Relaxed structures: Pnma MoO3(100) on C2/c VS4(11-1)

5 cells of MoO3(100) on 1 of VS4(11-1), with [02-1] along [1-10]; the film is strained by +4.6% and −1.8% in the plane and −0.7% along its normal. The learned potential PET-MAD placed the film on the substrate, for up to three pairs of terminations. DFT then relaxed up to 6 Å on each side of the interface, with the rest of the substrate held and the rest of the film rigid, and the same atoms of each slab alone.

The interface (30 Mo, 90 O, 64 S and 16 V atoms), relaxed in r2SCAN+rVV10:
200
Lattice="8.1908 0 0 0.3857 9.0158 0 0 0 56" pbc="T T F"
S 1.699 1.77 6.879
S 8.234 4.47 6.885
S 4.492 8.752 6.91
S 3.173 3.031 7.466
S 5.238 5.632 7.524
S 7.129 3.146 7.949
S 3.028 7.844 7.979
S 7.676 7.788 7.989
V 1.176 3.146 8.743
V 2.952 1.054 8.759
V 7.258 5.567 8.75
V 5.439 7.631 8.772
S 1.483 5.374 9.529
S 5.028 5.406 9.528
S 5.195 1.031 9.555
S 0.947 1.178 10.045
S 7.475 7.574 9.994
S 2.447 2.432 10.611
S 8.229 4.449 10.607
S 4.455 8.747 10.629
S 5.953 3.006 12.438
S 3.532 5.01 12.435
S 1.911 7.703 12.425
S 5.022 6.271 12.975
S 7.114 8.906 13.033
S 4.524 2.079 13.517
S 0.79 6.423 13.506
S 0.982 2.04 13.551
V 6.931 1.88 14.298
V 4.821 4.316 14.297
V 3.043 6.401 14.286
V 0.933 8.836 14.284
S 6.882 8.676 15.032
S 7.073 4.293 15.077
S 3.339 8.638 15.066
S 0.749 1.81 15.55
S 2.841 4.446 15.608
S 4.332 5.707 16.148
S 1.911 7.71 16.144
S 5.952 3.013 16.158
S 3.461 1.954 18.049
S 7.888 6.273 18.063
S 5.467 8.276 18.059
S 6.571 0.521 18.599
S 0.473 3.157 18.657
S 2.339 0.674 19.13
S 6.459 5.345 19.141
S 2.917 5.306 19.175
V 4.592 0.651 19.91
V 2.482 3.087 19.909
V 0.675 5.146 19.923
V 6.756 7.582 19.921
S 0.24 2.927 20.656
S 4.889 2.888 20.69
S 0.818 7.559 20.701
S 2.684 5.077 21.174
S 4.777 7.712 21.232
S 3.46 1.96 21.768
S 7.887 6.279 21.782
S 6.266 8.973 21.772
S 1.323 0.464 23.648
S 5.436 5.166 23.638
S 7.083 2.467 23.66
S 0.371 3.752 24.206
S 2.443 6.362 24.309
S 4.312 3.866 24.707
S 8.462 8.564 24.741
S 4.925 8.487 24.789
V 0.203 1.778 25.515
V 6.562 3.857 25.504
V 4.474 6.269 25.52
V 2.672 8.379 25.524
S 2.462 1.786 26.277
S 6.849 6.071 26.325
S 2.238 6.166 26.322
S 6.402 1.872 26.793
S 4.666 8.264 26.794
S 5.407 5.095 27.346
S 1.334 0.511 27.356
S 7.848 3.159 27.369
O 7.72 0.875 29.538
O 4.692 2.728 29.489
O 1.545 4.638 29.507
O 3.389 8.099 29.517
O 6.594 6.534 29.577
Mo 7.775 0.745 31.207
Mo 4.599 2.561 31.153
O 0.617 2.827 31.249
Mo 1.407 4.368 31.158
O 5.612 4.645 31.234
Mo 6.408 6.189 31.205
Mo 3.202 7.969 31.182
O 3.824 1.021 31.344
O 2.406 6.446 31.371
O 7.409 8.234 31.493
O 1.377 0.174 31.659
O 6.357 1.984 31.715
O 3.164 3.765 31.684
O 8.161 5.553 31.718
O 4.954 7.372 31.738
O 7.99 1.118 33.472
O 4.783 2.915 33.464
O 1.585 4.694 33.458
O 6.575 6.498 33.474
O 3.374 8.321 33.469
O 5.535 0.243 33.829
O 2.342 2.042 33.821
O 7.329 3.853 33.825
O 4.124 5.651 33.82
O 0.933 7.451 33.819
Mo 1.559 0.511 34.012
Mo 6.546 2.32 34.01
Mo 3.352 4.114 34.009
Mo 8.351 5.912 34.009
Mo 5.143 7.725 34.011
O 1.454 0.313 35.666
O 6.446 2.116 35.666
O 3.247 3.92 35.666
O 8.239 5.723 35.666
O 5.039 7.526 35.666
O 3.952 1.205 36.265
O 0.752 3.008 36.265
O 5.744 4.812 36.265
O 2.545 6.615 36.265
O 7.537 8.418 36.265
Mo 4.053 1.411 37.925
Mo 0.854 3.215 37.925
Mo 5.845 5.018 37.925
Mo 2.646 6.821 37.925
Mo 7.638 8.624 37.925
O 7.999 1.159 38.114
O 4.8 2.963 38.114
O 1.6 4.766 38.114
O 6.592 6.569 38.114
O 3.393 8.372 38.114
O 5.482 0.2 38.459
O 2.283 2.003 38.459
O 7.274 3.806 38.459
O 4.075 5.609 38.459
O 0.876 7.412 38.459
O 3.873 1.078 40.233
O 0.674 2.881 40.233
O 5.665 4.684 40.233
O 2.466 6.487 40.233
O 7.458 8.291 40.233
O 1.351 0.122 40.587
O 6.343 1.925 40.587
O 3.144 3.729 40.587
O 8.135 5.532 40.587
O 4.936 7.335 40.587
Mo 2.105 1.671 40.767
Mo 7.096 3.474 40.767
Mo 3.897 5.277 40.767
Mo 0.698 7.08 40.767
Mo 5.689 8.883 40.767
O 5.405 0.06 42.427
O 2.206 1.863 42.427
O 7.197 3.666 42.427
O 3.998 5.469 42.427
O 0.799 7.273 42.427
O 7.9 0.955 43.029
O 4.701 2.758 43.029
O 1.502 4.562 43.029
O 6.493 6.365 43.029
O 3.294 8.168 43.029
Mo 7.801 0.77 44.69
Mo 4.602 2.573 44.69
Mo 1.403 4.377 44.69
Mo 6.395 6.18 44.69
Mo 3.196 7.983 44.69
O 3.828 1.038 44.877
O 0.629 2.841 44.877
O 5.62 4.644 44.877
O 2.421 6.448 44.877
O 7.413 8.251 44.877
O 1.375 0.173 45.22
O 6.367 1.976 45.22
O 3.167 3.779 45.22
O 8.159 5.583 45.22
O 4.96 7.386 45.22
O 7.975 1.09 47.004
O 4.775 2.893 47.004
O 1.576 4.696 47.004
O 6.568 6.499 47.004
O 3.369 8.302 47.004
O 5.527 0.234 47.375
O 2.327 2.037 47.375
O 7.319 3.84 47.375
O 4.12 5.643 47.375
O 0.92 7.446 47.375
Mo 1.552 0.496 47.548
Mo 6.544 2.3 47.548
Mo 3.345 4.103 47.548
Mo 8.336 5.906 47.548
Mo 5.137 7.709 47.548
O 1.44 0.298 49.198
O 6.432 2.102 49.198
O 3.233 3.905 49.198
O 8.225 5.708 49.198
O 5.025 7.511 49.198

The strained slab of Pnma MoO3(100) alone (30 Mo and 90 O atoms), relaxed in r2SCAN+rVV10:
120
Lattice="8.1908 0 0 0.3857 9.0158 0 0 0 33.6" pbc="T T F"
O 7.918 0.956 7.008
O 4.718 2.759 7.009
O 1.519 4.563 7.008
O 6.511 6.366 7.008
O 3.312 8.169 7.008
Mo 7.812 0.763 8.66
Mo 4.613 2.566 8.661
Mo 1.413 4.369 8.66
Mo 6.405 6.172 8.66
Mo 3.206 7.975 8.66
O 3.833 1.028 8.841
O 0.635 2.831 8.841
O 5.626 4.634 8.841
O 2.427 6.437 8.841
O 7.419 8.24 8.841
O 1.387 0.166 9.197
O 6.378 1.97 9.197
O 3.179 3.773 9.197
O 8.171 5.576 9.197
O 4.971 7.379 9.197
O 8.002 1.11 10.972
O 4.803 2.913 10.972
O 1.604 4.716 10.972
O 6.596 6.519 10.972
O 3.396 8.322 10.972
O 5.552 0.249 11.32
O 2.353 2.052 11.319
O 7.345 3.855 11.32
O 4.145 5.658 11.32
O 0.946 7.462 11.319
Mo 1.579 0.517 11.503
Mo 6.571 2.32 11.503
Mo 3.371 4.123 11.503
Mo 8.363 5.926 11.503
Mo 5.164 7.73 11.503
O 1.476 0.325 13.16
O 6.467 2.128 13.16
O 3.268 3.931 13.16
O 8.26 5.734 13.16
O 5.061 7.537 13.16
O 3.973 1.217 13.759
O 0.774 3.02 13.759
O 5.765 4.823 13.759
O 2.566 6.626 13.759
O 7.558 8.429 13.759
Mo 4.074 1.423 15.42
Mo 0.875 3.226 15.42
Mo 5.867 5.029 15.42
Mo 2.667 6.832 15.42
Mo 7.659 8.635 15.42
O 8.02 1.171 15.608
O 4.821 2.974 15.608
O 1.622 4.777 15.608
O 6.613 6.58 15.608
O 3.414 8.383 15.608
O 5.503 0.211 15.954
O 2.304 2.014 15.954
O 7.295 3.817 15.954
O 4.096 5.62 15.954
O 0.897 7.424 15.954
O 3.894 1.089 17.728
O 0.695 2.893 17.728
O 5.687 4.696 17.728
O 2.487 6.499 17.728
O 7.479 8.302 17.728
O 1.372 0.134 18.081
O 6.364 1.937 18.081
O 3.165 3.74 18.081
O 8.156 5.543 18.081
O 4.957 7.346 18.081
Mo 2.126 1.682 18.261
Mo 7.117 3.485 18.261
Mo 3.918 5.288 18.261
Mo 0.719 7.091 18.261
Mo 5.711 8.895 18.261
O 5.426 0.071 19.921
O 2.227 1.875 19.921
O 7.219 3.678 19.921
O 4.019 5.481 19.921
O 0.82 7.284 19.921
O 7.921 0.967 20.523
O 4.722 2.77 20.523
O 1.523 4.573 20.523
O 6.515 6.376 20.523
O 3.316 8.179 20.523
Mo 7.823 0.782 22.184
Mo 4.623 2.585 22.184
Mo 1.424 4.388 22.184
Mo 6.416 6.191 22.184
Mo 3.217 7.994 22.184
O 3.849 1.05 22.371
O 0.65 2.853 22.371
O 5.642 4.656 22.371
O 2.442 6.459 22.371
O 7.434 8.262 22.371
O 1.396 0.184 22.715
O 6.388 1.988 22.715
O 3.189 3.791 22.715
O 8.18 5.594 22.715
O 4.981 7.397 22.715
O 7.996 1.101 24.498
O 4.797 2.904 24.498
O 1.597 4.707 24.498
O 6.589 6.511 24.498
O 3.39 8.314 24.498
O 5.548 0.245 24.869
O 2.349 2.048 24.869
O 7.34 3.851 24.869
O 4.141 5.655 24.869
O 0.942 7.458 24.869
Mo 1.573 0.508 25.043
Mo 6.565 2.311 25.043
Mo 3.366 4.114 25.043
Mo 8.357 5.917 25.043
Mo 5.158 7.721 25.043
O 1.462 0.31 26.693
O 6.453 2.113 26.693
O 3.254 3.916 26.693
O 8.246 5.719 26.693
O 5.047 7.522 26.693
